Relaxed point defects in Na2ThMoO6 (Pna21)

Each is one defect in a periodic cell, named by the atoms that it adds and removes. Nearby atoms may have rearranged, and its site needn't be the most stable one. Unless it was free, the lattice is the bulk crystal's, which may come from another functional.

One O vacancy (Mo8Na16O47Th8), relaxed in r2SCAN:
79
Lattice="0 8.988 -5.8564 0 17.9761 0 11.6302 0 0" pbc="T T T"
O 3.324 8.741 -5.605
O 9.155 13.699 -5.596
O 3.399 17.78 -5.554
O 9.167 22.726 -5.585
O 3.037 14.291 -5.456
O 8.917 17.184 -5.39
O 3.061 23.248 -5.429
O 8.857 8.206 -5.343
O 2.339 11.526 -5.073
O 8.154 10.955 -4.959
O 8.217 19.957 -5.045
O 2.354 20.495 -5.008
O 6.263 17.956 -4.719
O 6.192 8.957 -4.561
O 0.398 13.521 -4.612
O 0.411 22.507 -4.616
Th 1.04 9.188 -4.472
Na 10.375 11.8 -4.471
Th 6.866 13.272 -4.453
Na 4.845 16.089 -4.48
Th 1.061 18.142 -4.473
Na 4.57 19.654 -4.476
Na 10.407 20.786 -4.472
Th 6.879 22.279 -4.457
Na 4.803 7.079 -4.423
Mo 7.881 9.312 -4.356
Na 4.522 10.668 -4.418
Mo 2.09 13.165 -4.45
Na 10.616 15.379 -4.436
Mo 7.941 18.316 -4.433
Mo 2.099 22.144 -4.418
Na 10.637 24.375 -4.447
O 6.109 5.791 -2.997
O 0.256 7.68 -3.016
O 11.365 10.3 -3.035
O 5.6 12.144 -2.999
O 6.056 14.78 -3.01
O 0.256 16.66 -3.001
O 11.388 19.277 -3.043
O 5.58 21.15 -3.022
O 2.514 4.275 -2.671
O 2.523 13.242 -2.707
O 8.295 18.221 -2.673
O 8.24 9.214 -2.587
O 2.817 9.882 -2.566
O 8.586 12.698 -2.452
O 2.757 18.755 -2.476
O 8.609 21.672 -2.482
O 3.617 7.036 -2.176
O 9.307 6.459 -2.09
O 9.295 15.463 -2.092
O 3.475 15.994 -2.099
O 11.258 4.45 -1.686
O 11.247 13.449 -1.689
O 5.421 18.004 -1.709
Na 1.025 11.57 -1.558
Na 1.034 2.571 -1.545
Th 4.801 4.693 -1.533
Mo 9.571 4.811 -1.486
Na 1.295 6.186 -1.519
Na 7.115 7.267 -1.499
Mo 3.498 8.653 -1.483
Th 10.612 8.774 -1.533
Na 6.907 10.962 -1.496
Th 4.791 13.675 -1.528
Mo 9.562 13.82 -1.479
Na 1.282 15.155 -1.52
Na 7.079 16.297 -1.531
Mo 3.732 17.639 -1.495
Th 10.603 17.775 -1.545
Na 6.812 19.87 -1.523
O 11.396 1.302 -0.098
O 5.579 3.188 -0.069
O 6.101 5.805 -0.087
O 0.217 7.633 -0.073
O 11.438 10.274 -0.099
O 5.612 12.178 -0.077
O 6.076 14.806 -0.086
O 0.25 16.652 -0.095
